Relaxed structures from a DFT study of these cases:
- a 2-atom Pt cluster on bare monoclinic HfO2(-111)
- a single Pt adatom on bare monoclinic HfO2(-111)
- a 3-atom Pt cluster on bare monoclinic HfO2(-111)
- a 4-atom Pt cluster on bare monoclinic HfO2(-111)
- a 5-atom Pt cluster on bare monoclinic HfO2(-111)
- a 6-atom Pt cluster on bare monoclinic HfO2(-111)

They can include metastable forms and reference structures, such as a clean host or a free molecule. Learned potentials proposed many of the starting structures, and made any amorphous part.

A slab (Hf36O72Pt), relaxed in r2SCAN+rVV10 with the first 36 atoms held:
109
Lattice="11.8704 0 0 -4.9449 11.0328 0 0 0 27.3" pbc="T T F"
O 7.924 3.174 2
O 2.319 6.852 2
O -3.286 10.529 2
O 10.59 0.416 2.448
O 4.985 4.093 2.448
O -0.62 7.771 2.448
O 4.385 0.5 2.553
O -1.22 4.177 2.553
O 5.045 7.855 2.553
O 8.164 0.628 2.949
Hf 9.442 2.306 2.904
O 2.559 4.306 2.949
Hf 3.837 5.984 2.904
O -3.046 7.983 2.949
Hf -1.768 9.662 2.904
O 1.771 1.988 3.136
O 8.036 5.665 3.136
O 2.431 9.343 3.136
Hf 3.79 2.556 3.16
Hf -1.815 6.234 3.16
Hf 4.451 9.911 3.16
Hf 6.25 0.095 3.445
Hf 0.579 0.316 3.425
Hf 0.645 3.772 3.445
Hf 6.844 3.994 3.425
Hf 6.91 7.45 3.445
Hf 1.239 7.671 3.425
O 5.826 2.098 3.943
O 0.221 5.776 3.943
O 6.486 9.454 3.943
O -0.571 2.208 4.154
O 5.695 5.886 4.154
O 0.09 9.564 4.154
O 8.513 3.06 4.492
O 2.908 6.738 4.492
O -2.697 10.416 4.492
O 3.72 2.878 5.126
O -1.877 6.558 5.139
O 4.403 10.218 5.123
O 6.622 0.162 5.493
O 1.023 3.858 5.494
O 7.299 7.526 5.508
O 0.233 0.261 5.734
O 6.492 3.952 5.719
O 0.881 7.617 5.726
Hf 5.486 2.029 6.033
Hf -0.127 5.702 6.034
Hf 6.148 9.376 6.047
O -1.382 4.108 6.24
O 4.878 7.781 6.219
O 4.226 0.427 6.267
Hf -0.279 2.239 6.281
Hf 5.975 5.91 6.273
Hf 0.368 9.588 6.288
O 9.657 1.675 6.545
Hf 8.535 3.527 6.508
O 4.021 5.362 6.55
Hf 2.929 7.214 6.484
Hf -2.675 10.888 6.504
O -1.583 9.024 6.554
Hf 8.39 0.103 6.693
Hf 2.758 3.764 6.734
Hf -2.839 7.426 6.757
O 1.755 1.837 7.059
O 8.035 5.498 7.071
O 2.401 9.184 7.053
O 7.227 1.936 7.221
O 1.603 5.596 7.282
O -3.982 9.273 7.296
O 4.506 2.968 7.596
O 5.206 10.245 7.643
O -1.07 6.597 7.657
O -0.297 2.665 8.317
O 5.996 6.333 8.293
O 0.345 9.91 8.354
O 3.176 7.243 8.599
O -2.384 10.92 8.644
O 8.82 3.515 8.664
O 3.122 11.015 8.692
O 2.41 3.675 8.838
O -3.178 7.347 8.852
Hf 1.991 5.69 9.336
Hf 2.112 9.115 9.298
Hf 1.379 1.773 9.373
Hf 7.54 1.968 9.36
Hf 7.671 5.417 9.364
Hf -3.615 9.349 9.351
O 5.55 1.424 9.462
Hf 4.427 3.203 9.576
Hf -1.146 6.907 9.631
O 0.207 0.098 9.679
O 6.448 3.75 9.708
Hf 5.096 10.54 9.65
O 0.069 5.149 9.794
O 0.897 7.495 9.772
O 6.356 8.804 9.836
Hf -1.202 3.48 9.899
Hf 5.078 7.096 9.877
Hf -0.566 10.836 9.873
O 3.849 5.29 10.216
O -2.337 5.364 10.337
O 3.942 8.921 10.283
O -1.73 8.959 10.261
O 9.449 1.564 10.39
O 3.255 1.673 10.362
O 0.325 2.623 10.798
O 6.606 6.261 10.785
O 1.146 10.17 10.872
Pt 7.759 0.339 11.307

A slab (Hf36O72Pt), relaxed in r2SCAN+rVV10 with the first 36 atoms held:
109
Lattice="11.8704 0 0 -4.9449 11.0328 0 0 0 27.3" pbc="T T F"
O 7.924 3.174 2
O 2.319 6.852 2
O -3.286 10.529 2
O 10.59 0.416 2.448
O 4.985 4.093 2.448
O -0.62 7.771 2.448
O 4.385 0.5 2.553
O -1.22 4.177 2.553
O 5.045 7.855 2.553
O 8.164 0.628 2.949
Hf 9.442 2.306 2.904
O 2.559 4.306 2.949
Hf 3.837 5.984 2.904
O -3.046 7.983 2.949
Hf -1.768 9.662 2.904
O 1.771 1.988 3.136
O 8.036 5.665 3.136
O 2.431 9.343 3.136
Hf 3.79 2.556 3.16
Hf -1.815 6.234 3.16
Hf 4.451 9.911 3.16
Hf 6.25 0.095 3.445
Hf 0.579 0.316 3.425
Hf 0.645 3.772 3.445
Hf 6.844 3.994 3.425
Hf 6.91 7.45 3.445
Hf 1.239 7.671 3.425
O 5.826 2.098 3.943
O 0.221 5.776 3.943
O 6.486 9.454 3.943
O -0.571 2.208 4.154
O 5.695 5.886 4.154
O 0.09 9.564 4.154
O 8.513 3.06 4.492
O 2.908 6.738 4.492
O -2.697 10.416 4.492
O 3.739 2.894 5.128
O -1.87 6.577 5.134
O 4.398 10.257 5.125
O 6.632 0.184 5.497
O 1.035 3.855 5.496
O 7.3 7.534 5.499
O 0.226 0.263 5.736
O 6.496 3.947 5.732
O 0.883 7.621 5.735
Hf 5.485 2.025 6.029
Hf -0.118 5.7 6.022
Hf 6.15 9.378 6.034
O 4.214 0.431 6.208
O -1.389 4.105 6.181
O 4.874 7.785 6.18
Hf -0.285 2.236 6.276
Hf 5.978 5.921 6.273
Hf 0.372 9.601 6.29
Hf 8.544 3.547 6.497
Hf 2.933 7.226 6.495
Hf -2.673 10.881 6.512
O 9.647 1.672 6.59
O 4.039 5.352 6.582
O -1.566 9.021 6.585
Hf 8.368 0.078 6.731
Hf 2.768 3.759 6.733
Hf -2.844 7.443 6.758
O 1.772 1.83 7.049
O 2.416 9.2 7.041
O 8.028 5.523 7.058
O 7.221 1.928 7.271
O 1.616 5.605 7.27
O -3.995 9.278 7.28
O 4.522 2.895 7.636
O -1.092 6.537 7.638
O 5.142 10.215 7.629
O -0.238 2.746 8.276
O 6.01 6.421 8.28
O 0.391 10.071 8.303
O 8.841 3.567 8.61
O 3.228 7.249 8.61
O -2.36 10.906 8.654
O 8.025 0.017 8.826
O 2.433 3.695 8.816
O -3.156 7.381 8.86
Hf 1.428 1.78 9.335
Hf 7.618 2.024 9.315
Hf 7.68 5.486 9.349
Hf 2.024 5.687 9.319
Hf 2.044 9.153 9.358
Hf -3.64 9.39 9.391
O 0.169 0.142 9.489
Hf 4.473 3.273 9.597
O 6.498 3.818 9.618
Hf -1.1 6.806 9.601
Hf 5.095 10.59 9.59
O 0.894 7.449 9.659
O 5.71 1.517 9.844
O 0.116 5.114 9.836
O 6.331 8.854 9.825
Hf -1.184 3.436 9.872
Hf 5.069 7.17 9.863
Hf -0.51 10.923 9.912
O 9.472 1.605 10.224
O 3.879 5.295 10.223
O -1.581 8.832 10.219
O 3.288 1.763 10.31
O -2.326 5.322 10.332
O 3.913 9.045 10.322
O 0.332 2.558 10.776
O 6.596 6.306 10.771
O 1.012 10.005 10.789
Pt -2.319 9.745 11.758

A slab (Hf36O72Pt), relaxed in r2SCAN+rVV10 with the first 36 atoms held:
109
Lattice="11.8704 0 0 -4.9449 11.0328 0 0 0 27.3" pbc="T T F"
O 7.924 3.174 2
O 2.319 6.852 2
O -3.286 10.529 2
O 10.59 0.416 2.448
O 4.985 4.093 2.448
O -0.62 7.771 2.448
O 4.385 0.5 2.553
O -1.22 4.177 2.553
O 5.045 7.855 2.553
O 8.164 0.628 2.949
Hf 9.442 2.306 2.904
O 2.559 4.306 2.949
Hf 3.837 5.984 2.904
O -3.046 7.983 2.949
Hf -1.768 9.662 2.904
O 1.771 1.988 3.136
O 8.036 5.665 3.136
O 2.431 9.343 3.136
Hf 3.79 2.556 3.16
Hf -1.815 6.234 3.16
Hf 4.451 9.911 3.16
Hf 6.25 0.095 3.445
Hf 0.579 0.316 3.425
Hf 0.645 3.772 3.445
Hf 6.844 3.994 3.425
Hf 6.91 7.45 3.445
Hf 1.239 7.671 3.425
O 5.826 2.098 3.943
O 0.221 5.776 3.943
O 6.486 9.454 3.943
O -0.571 2.208 4.154
O 5.695 5.886 4.154
O 0.09 9.564 4.154
O 8.513 3.06 4.492
O 2.908 6.738 4.492
O -2.697 10.416 4.492
O 3.737 2.922 5.133
O -1.875 6.586 5.124
O 4.407 10.257 5.13
O 6.643 0.165 5.499
O 1.034 3.843 5.492
O 7.294 7.54 5.49
O 0.238 0.277 5.74
O 6.499 3.948 5.727
O 0.883 7.623 5.733
Hf 5.476 2.03 6.023
Hf -0.105 5.699 6.041
Hf 6.145 9.373 6.03
O 4.217 0.43 6.164
O -1.391 4.108 6.179
O 4.857 7.792 6.194
Hf -0.276 2.251 6.277
Hf 5.983 5.926 6.256
Hf 0.374 9.592 6.274
Hf 8.547 3.539 6.484
Hf 2.911 7.177 6.525
Hf -2.666 10.919 6.496
O 9.652 1.666 6.6
O 4.07 5.354 6.608
O -1.568 9.04 6.586
Hf 8.373 0.071 6.729
Hf -2.838 7.446 6.729
Hf 2.764 3.793 6.779
O 8.033 5.51 7.05
O 1.771 1.873 7.078
O 2.431 9.165 7.072
O 1.61 5.589 7.244
O 7.229 1.923 7.252
O -3.989 9.288 7.27
O 4.507 2.848 7.633
O -1.129 6.57 7.628
O 5.185 10.216 7.658
O 6.107 6.556 8.219
O -0.247 2.772 8.279
O 0.418 10.112 8.279
O 8.845 3.589 8.612
O -2.35 10.937 8.593
O 3.236 7.174 8.709
O 8.039 0.026 8.804
O -3.197 7.39 8.845
O 2.537 3.77 8.906
Hf 7.626 2 9.292
Hf 7.665 5.446 9.29
Hf 2.058 9.144 9.342
Hf -3.571 9.413 9.31
Hf 1.426 1.845 9.354
O 0.239 0.181 9.55
O 6.502 3.77 9.473
Hf 4.525 3.119 9.617
Hf 1.897 5.697 9.574
Hf -1.199 6.927 9.596
O 0.802 7.518 9.578
Hf 5.143 10.68 9.604
Hf 5.113 7.395 9.719
O -0.042 5.182 9.752
O 5.742 1.453 9.871
Hf -1.21 3.496 9.863
Hf -0.532 10.805 9.884
O 6.437 8.928 9.982
O 9.479 1.617 10.215
O -1.74 8.997 10.229
O 3.284 1.627 10.328
O 9.44 5.397 10.341
O 3.954 9.142 10.262
O 0.316 2.636 10.762
O 6.357 6.103 10.752
O 1.006 9.957 10.777
Pt 4.359 5.406 11.156
O 2.438 5.298 11.398

A slab (Hf36O72Pt), relaxed in PBEsol with the first 36 atoms held:
109
Lattice="11.8704 0 0 -4.9449 11.0328 0 0 0 27.3" pbc="T T F"
O 7.924 3.174 2
O 2.319 6.852 2
O -3.286 10.529 2
O 10.59 0.416 2.448
O 4.985 4.093 2.448
O -0.62 7.771 2.448
O 4.385 0.5 2.553
O -1.22 4.177 2.553
O 5.045 7.855 2.553
O 8.164 0.628 2.949
Hf 9.442 2.306 2.904
O 2.559 4.306 2.949
Hf 3.837 5.984 2.904
O -3.046 7.983 2.949
Hf -1.768 9.662 2.904
O 1.771 1.988 3.136
O 8.036 5.665 3.136
O 2.431 9.343 3.136
Hf 3.79 2.556 3.16
Hf -1.815 6.234 3.16
Hf 4.451 9.911 3.16
Hf 6.25 0.095 3.445
Hf 0.579 0.316 3.425
Hf 0.645 3.772 3.445
Hf 6.844 3.994 3.425
Hf 6.91 7.45 3.445
Hf 1.239 7.671 3.425
O 5.826 2.098 3.943
O 0.221 5.776 3.943
O 6.486 9.454 3.943
O -0.571 2.208 4.154
O 5.695 5.886 4.154
O 0.09 9.564 4.154
O 8.513 3.06 4.492
O 2.908 6.738 4.492
O -2.697 10.416 4.492
O 3.718 2.878 5.126
O -1.877 6.558 5.138
O 4.402 10.213 5.12
O 6.618 0.165 5.492
O 1.023 3.859 5.493
O 7.298 7.526 5.507
O 0.235 0.261 5.73
O 6.494 3.951 5.715
O 0.881 7.617 5.722
Hf 5.481 2.025 6.026
Hf -0.13 5.698 6.027
Hf 6.145 9.37 6.042
O -1.386 4.106 6.233
O 4.873 7.777 6.212
O 4.22 0.425 6.258
Hf -0.276 2.243 6.278
Hf 5.977 5.912 6.27
Hf 0.371 9.591 6.289
O 9.659 1.678 6.546
Hf 8.53 3.524 6.507
Hf 2.922 7.215 6.486
Hf -2.68 10.886 6.504
O 4.022 5.363 6.558
O -1.58 9.025 6.559
Hf 8.393 0.107 6.684
Hf 2.758 3.768 6.738
Hf -2.838 7.429 6.759
O 1.747 1.838 7.061
O 8.033 5.495 7.073
O 2.391 9.185 7.054
O 7.223 1.937 7.218
O 1.603 5.595 7.279
O -3.981 9.269 7.292
O 4.499 2.957 7.594
O 5.205 10.239 7.634
O -1.071 6.594 7.651
O -0.299 2.682 8.314
O 6.001 6.345 8.287
O 0.347 9.936 8.354
O 3.172 7.249 8.599
O -2.391 10.925 8.644
O 8.825 3.508 8.668
O 3.126 11.015 8.672
O 2.407 3.678 8.838
O -3.177 7.349 8.85
Hf 1.994 5.699 9.331
Hf 2.111 9.127 9.304
Hf -3.615 9.351 9.346
Hf 1.37 1.77 9.365
Hf 7.535 1.967 9.353
Hf 7.67 5.414 9.357
O 5.549 1.431 9.485
Hf 4.42 3.202 9.57
Hf -1.148 6.911 9.622
Hf 5.09 10.529 9.645
O 0.198 0.097 9.666
O 6.444 3.752 9.689
O 0.07 5.155 9.805
O 0.892 7.498 9.761
Hf -1.197 3.494 9.894
Hf 5.083 7.093 9.873
O 6.362 8.805 9.851
Hf -0.573 10.837 9.877
O 3.85 5.291 10.205
O -2.337 5.367 10.326
O 3.951 8.909 10.273
O -1.732 8.96 10.251
O 9.408 1.533 10.413
O 3.246 1.675 10.352
O 0.306 2.607 10.794
O 6.602 6.247 10.781
O 1.125 10.159 10.887
Pt 7.762 0.295 11.261

A slab (Hf36O72Pt), relaxed in rev-vdW-DF2 with the first 36 atoms held:
109
Lattice="11.8704 0 0 -4.9449 11.0328 0 0 0 27.3" pbc="T T F"
O 7.924 3.174 2
O 2.319 6.852 2
O -3.286 10.529 2
O 10.59 0.416 2.448
O 4.985 4.093 2.448
O -0.62 7.771 2.448
O 4.385 0.5 2.553
O -1.22 4.177 2.553
O 5.045 7.855 2.553
O 8.164 0.628 2.949
Hf 9.442 2.306 2.904
O 2.559 4.306 2.949
Hf 3.837 5.984 2.904
O -3.046 7.983 2.949
Hf -1.768 9.662 2.904
O 1.771 1.988 3.136
O 8.036 5.665 3.136
O 2.431 9.343 3.136
Hf 3.79 2.556 3.16
Hf -1.815 6.234 3.16
Hf 4.451 9.911 3.16
Hf 6.25 0.095 3.445
Hf 0.579 0.316 3.425
Hf 0.645 3.772 3.445
Hf 6.844 3.994 3.425
Hf 6.91 7.45 3.445
Hf 1.239 7.671 3.425
O 5.826 2.098 3.943
O 0.221 5.776 3.943
O 6.486 9.454 3.943
O -0.571 2.208 4.154
O 5.695 5.886 4.154
O 0.09 9.564 4.154
O 8.513 3.06 4.492
O 2.908 6.738 4.492
O -2.697 10.416 4.492
O 3.715 2.877 5.14
O 4.397 10.217 5.137
O -1.882 6.556 5.153
O 6.624 0.164 5.506
O 1.025 3.86 5.507
O 7.301 7.529 5.521
O 6.49 3.948 5.736
O 0.878 7.614 5.743
O 0.23 0.258 5.752
Hf 5.483 2.027 6.048
Hf -0.13 5.7 6.049
Hf 6.144 9.374 6.063
O 4.872 7.777 6.239
O 4.221 0.423 6.287
Hf -0.277 2.241 6.304
O -1.388 4.104 6.261
Hf 5.977 5.912 6.296
Hf 0.369 9.59 6.311
Hf 8.526 3.518 6.529
Hf 2.92 7.206 6.505
Hf -2.683 10.88 6.525
O 9.655 1.67 6.566
O 4.019 5.357 6.569
O -1.585 9.019 6.574
Hf 8.388 0.095 6.725
Hf 2.756 3.757 6.765
Hf -2.841 7.419 6.789
O 1.75 1.834 7.088
O 8.029 5.494 7.1
O 2.395 9.181 7.083
O 7.218 1.927 7.259
O 1.595 5.587 7.318
O -3.99 9.263 7.333
O 4.509 2.961 7.633
O -1.068 6.588 7.695
O 5.206 10.234 7.682
O 5.987 6.323 8.335
O -0.305 2.659 8.36
O 0.335 9.902 8.397
O 3.174 7.24 8.635
O 8.818 3.509 8.7
O -2.387 10.916 8.68
O 3.12 11.007 8.737
O 2.407 3.666 8.882
O -3.181 7.336 8.897
Hf 1.373 1.766 9.425
Hf 7.534 1.959 9.412
Hf 7.665 5.407 9.415
Hf 1.986 5.686 9.385
Hf 2.106 9.109 9.351
Hf -3.619 9.342 9.4
O 5.543 1.411 9.507
Hf 4.42 3.191 9.626
O 0.199 0.09 9.736
Hf -1.153 6.897 9.683
Hf 5.088 10.527 9.704
O 6.442 3.741 9.772
O 0.891 7.489 9.836
O 0.065 5.138 9.851
Hf 5.07 7.082 9.937
O 6.352 8.791 9.897
Hf -0.577 10.824 9.934
Hf -1.211 3.468 9.958
O 3.837 5.281 10.284
O 3.935 8.904 10.35
O -1.741 8.951 10.329
O 3.248 1.662 10.431
O -2.345 5.353 10.405
O 9.439 1.559 10.457
O 0.322 2.611 10.864
O 6.605 6.248 10.851
O 1.137 10.155 10.943
Pt 7.754 0.327 11.377

A slab (Hf36O72Pt2, net moment 2 μB), relaxed in r2SCAN+rVV10 with the first 36 atoms held:
110
Lattice="11.8704 0 0 -4.9449 11.0328 0 0 0 27.3" pbc="T T F"
O 7.924 3.174 2
O 2.319 6.852 2
O -3.286 10.529 2
O 10.59 0.416 2.448
O 4.985 4.093 2.448
O -0.62 7.771 2.448
O 4.385 0.5 2.553
O -1.22 4.177 2.553
O 5.045 7.855 2.553
O 8.164 0.628 2.949
Hf 9.442 2.306 2.904
O 2.559 4.306 2.949
Hf 3.837 5.984 2.904
O -3.046 7.983 2.949
Hf -1.768 9.662 2.904
O 1.771 1.988 3.136
O 8.036 5.665 3.136
O 2.431 9.343 3.136
Hf 3.79 2.556 3.16
Hf -1.815 6.234 3.16
Hf 4.451 9.911 3.16
Hf 6.25 0.095 3.445
Hf 0.579 0.316 3.425
Hf 0.645 3.772 3.445
Hf 6.844 3.994 3.425
Hf 6.91 7.45 3.445
Hf 1.239 7.671 3.425
O 5.826 2.098 3.943
O 0.221 5.776 3.943
O 6.486 9.454 3.943
O -0.571 2.208 4.154
O 5.695 5.886 4.154
O 0.09 9.564 4.154
O 8.513 3.06 4.492
O 2.908 6.738 4.492
O -2.697 10.416 4.492
O 3.732 2.878 5.133
O -1.871 6.565 5.132
O 4.396 10.241 5.133
O 6.634 0.177 5.503
O 1.03 3.857 5.498
O 7.296 7.536 5.5
O 0.226 0.26 5.732
O 6.488 3.937 5.729
O 0.887 7.621 5.735
Hf 5.486 2.026 6.035
Hf -0.122 5.705 6.033
Hf 6.146 9.379 6.035
O 4.22 0.426 6.241
O -1.388 4.106 6.209
O 4.879 7.781 6.212
Hf -0.286 2.241 6.277
Hf 5.978 5.915 6.277
Hf 0.368 9.599 6.303
Hf 8.538 3.534 6.499
Hf 2.933 7.205 6.488
Hf -2.675 10.886 6.502
O 9.641 1.672 6.567
O 4.029 5.351 6.56
O -1.578 9.028 6.566
Hf 8.375 0.08 6.741
Hf 2.764 3.754 6.744
Hf -2.841 7.427 6.746
O 1.759 1.834 7.046
O 8.023 5.511 7.037
O 2.431 9.189 7.044
O 7.221 1.92 7.277
O 1.611 5.603 7.277
O -3.991 9.278 7.285
O 4.522 2.914 7.634
O -1.088 6.577 7.639
O 5.178 10.247 7.641
O -0.277 2.696 8.289
O 5.984 6.347 8.295
O 0.396 9.989 8.332
O 8.808 3.559 8.623
O 3.199 7.253 8.619
O -2.392 10.92 8.641
O 2.417 3.683 8.825
O -3.205 7.333 8.826
O 3.084 11.019 8.829
Hf 7.597 1.992 9.334
Hf 1.989 5.678 9.336
Hf 2.097 9.091 9.294
Hf -3.61 9.343 9.34
Hf 1.384 1.784 9.352
Hf 7.664 5.445 9.355
O 0.21 0.099 9.648
Hf 4.457 3.222 9.609
Hf -1.153 6.892 9.615
Hf 5.121 10.567 9.616
O 6.482 3.764 9.692
O 0.881 7.46 9.7
O 5.67 1.436 9.75
O 0.078 5.134 9.797
O 6.346 8.81 9.807
Hf -1.208 3.467 9.877
Hf 5.072 7.134 9.884
Hf -0.604 10.862 9.897
O 9.464 1.589 10.221
O 3.857 5.281 10.219
O -1.727 8.906 10.155
O 3.255 1.709 10.287
O -2.345 5.352 10.33
O 3.931 9.022 10.322
O 0.311 2.606 10.78
O 6.591 6.279 10.782
O 1.121 9.964 10.831
Pt 0.006 10.384 12.434
Pt 3.095 0.018 13.637

A slab (Hf36O72Pt2, net moment 2 μB), relaxed in r2SCAN+rVV10 with the first 36 atoms held:
110
Lattice="11.8704 0 0 -4.9449 11.0328 0 0 0 27.3" pbc="T T F"
O 7.924 3.174 2
O 2.319 6.852 2
O -3.286 10.529 2
O 10.59 0.416 2.448
O 4.985 4.093 2.448
O -0.62 7.771 2.448
O 4.385 0.5 2.553
O -1.22 4.177 2.553
O 5.045 7.855 2.553
O 8.164 0.628 2.949
Hf 9.442 2.306 2.904
O 2.559 4.306 2.949
Hf 3.837 5.984 2.904
O -3.046 7.983 2.949
Hf -1.768 9.662 2.904
O 1.771 1.988 3.136
O 8.036 5.665 3.136
O 2.431 9.343 3.136
Hf 3.79 2.556 3.16
Hf -1.815 6.234 3.16
Hf 4.451 9.911 3.16
Hf 6.25 0.095 3.445
Hf 0.579 0.316 3.425
Hf 0.645 3.772 3.445
Hf 6.844 3.994 3.425
Hf 6.91 7.45 3.445
Hf 1.239 7.671 3.425
O 5.826 2.098 3.943
O 0.221 5.776 3.943
O 6.486 9.454 3.943
O -0.571 2.208 4.154
O 5.695 5.886 4.154
O 0.09 9.564 4.154
O 8.513 3.06 4.492
O 2.908 6.738 4.492
O -2.697 10.416 4.492
O 3.739 2.891 5.133
O -1.864 6.581 5.131
O 4.391 10.257 5.119
O 6.634 0.188 5.494
O 1.037 3.857 5.496
O 7.294 7.516 5.5
O 0.226 0.274 5.73
O 6.5 3.948 5.729
O 0.887 7.615 5.736
Hf 5.488 2.023 6.033
Hf -0.12 5.702 6.034
Hf 6.148 9.386 6.05
O 4.217 0.434 6.203
O -1.396 4.112 6.162
O 4.885 7.776 6.229
Hf -0.288 2.244 6.277
Hf 5.98 5.915 6.283
Hf 0.383 9.6 6.275
Hf 8.543 3.551 6.49
O 4.023 5.347 6.543
Hf 2.932 7.214 6.493
Hf -2.674 10.878 6.494
O 9.648 1.693 6.605
O -1.544 9.026 6.589
Hf 8.375 0.082 6.735
Hf 2.773 3.764 6.733
Hf -2.834 7.447 6.742
O 1.774 1.834 7.042
O 2.42 9.193 7.039
O 8.029 5.525 7.072
O -3.954 9.278 7.226
O 7.224 1.939 7.281
O 1.609 5.586 7.288
O 5.107 10.238 7.591
O 4.539 2.912 7.65
O -1.086 6.539 7.656
O -0.204 2.845 8.269
O 5.945 6.227 8.325
O 0.426 10.105 8.28
O 8.837 3.598 8.623
O 3.212 7.225 8.608
O -2.352 10.95 8.646
O 8.029 0.011 8.847
O 2.442 3.671 8.837
O -3.174 7.367 8.829
O 0.122 0.164 9.154
Hf 1.487 1.769 9.267
Hf 7.612 2.029 9.329
Hf 7.698 5.475 9.345
Hf 1.988 5.662 9.339
Hf 2.061 9.135 9.336
O 6.261 8.759 9.397
Hf -3.56 9.368 9.368
Hf 4.494 3.235 9.622
Hf -1.131 6.902 9.623
O 0.883 7.45 9.608
Hf 5.074 10.575 9.606
O 5.71 1.49 9.819
O 6.522 3.822 9.757
Hf 4.995 7.131 9.845
Hf -1.194 3.449 9.858
Hf -0.507 10.83 9.878
O 0.127 5.106 9.951
O -1.615 8.926 10.13
O 9.457 1.642 10.203
O 3.861 5.287 10.248
O 3.3 1.717 10.322
O -2.328 5.355 10.324
O 3.916 9 10.312
O 0.271 2.362 10.785
O 6.654 6.45 10.825
O 1.015 9.959 10.774
Pt 0.256 0.115 11.378
Pt 6.979 8.592 11.496

A slab (Hf36O72Pt2, net moment 2 μB), relaxed in r2SCAN+rVV10 with the first 36 atoms held:
110
Lattice="11.8704 0 0 -4.9449 11.0328 0 0 0 27.3" pbc="T T F"
O 7.924 3.174 2
O 2.319 6.852 2
O -3.286 10.529 2
O 10.59 0.416 2.448
O 4.985 4.093 2.448
O -0.62 7.771 2.448
O 4.385 0.5 2.553
O -1.22 4.177 2.553
O 5.045 7.855 2.553
O 8.164 0.628 2.949
Hf 9.442 2.306 2.904
O 2.559 4.306 2.949
Hf 3.837 5.984 2.904
O -3.046 7.983 2.949
Hf -1.768 9.662 2.904
O 1.771 1.988 3.136
O 8.036 5.665 3.136
O 2.431 9.343 3.136
Hf 3.79 2.556 3.16
Hf -1.815 6.234 3.16
Hf 4.451 9.911 3.16
Hf 6.25 0.095 3.445
Hf 0.579 0.316 3.425
Hf 0.645 3.772 3.445
Hf 6.844 3.994 3.425
Hf 6.91 7.45 3.445
Hf 1.239 7.671 3.425
O 5.826 2.098 3.943
O 0.221 5.776 3.943
O 6.486 9.454 3.943
O -0.571 2.208 4.154
O 5.695 5.886 4.154
O 0.09 9.564 4.154
O 8.513 3.06 4.492
O 2.908 6.738 4.492
O -2.697 10.416 4.492
O 3.737 2.885 5.128
O -1.874 6.578 5.13
O 4.396 10.245 5.132
O 6.636 0.174 5.499
O 1.03 3.862 5.494
O 7.3 7.539 5.503
O 0.22 0.259 5.732
O 6.49 3.938 5.732
O 0.889 7.626 5.732
Hf 5.488 2.02 6.031
Hf -0.125 5.705 6.019
Hf 6.156 9.376 6.043
O 4.214 0.429 6.23
O -1.39 4.104 6.188
O 4.881 7.781 6.197
Hf -0.288 2.239 6.274
Hf 5.982 5.915 6.278
Hf 0.369 9.6 6.291
Hf 8.54 3.54 6.499
Hf 2.938 7.213 6.486
Hf -2.688 10.882 6.499
O 9.645 1.665 6.584
O 4.035 5.351 6.576
O -1.567 9.03 6.576
Hf 8.373 0.073 6.742
Hf 2.763 3.757 6.729
Hf -2.852 7.447 6.766
O 1.757 1.837 7.03
O 8.024 5.512 7.041
O 2.434 9.181 7.057
O 7.224 1.915 7.276
O 1.616 5.614 7.266
O -3.985 9.287 7.302
O 4.526 2.901 7.631
O -1.103 6.548 7.622
O 5.16 10.221 7.643
O -0.258 2.729 8.282
O 5.988 6.373 8.291
O 0.47 10.083 8.305
O 8.829 3.561 8.616
O 3.215 7.275 8.623
O -2.392 10.959 8.63
O 2.424 3.696 8.802
O -3.234 7.329 8.848
O 3.084 11.021 8.845
Hf 1.396 1.794 9.339
Hf 7.613 1.997 9.326
Hf 2.011 5.677 9.319
Hf 2.095 9.091 9.313
Hf 7.684 5.458 9.357
Hf -3.56 9.361 9.434
O 0.192 0.124 9.569
Hf 4.478 3.266 9.591
Hf -1.125 6.859 9.575
Hf 5.124 10.575 9.609
O 6.497 3.777 9.653
O 0.906 7.456 9.671
O 5.703 1.451 9.816
O 0.116 5.118 9.813
O -1.556 8.855 9.846
Hf -0.62 10.925 9.791
Hf -1.195 3.463 9.876
Hf 5.094 7.154 9.881
O 6.351 8.83 9.853
O 9.475 1.594 10.224
O 3.872 5.283 10.213
O 3.282 1.763 10.258
O -2.329 5.332 10.331
O 3.909 9.039 10.339
O 0.321 2.581 10.784
O 6.593 6.27 10.785
O 0.986 9.905 10.925
Pt -2.892 10.34 12.122
Pt -0.544 9.935 12.196
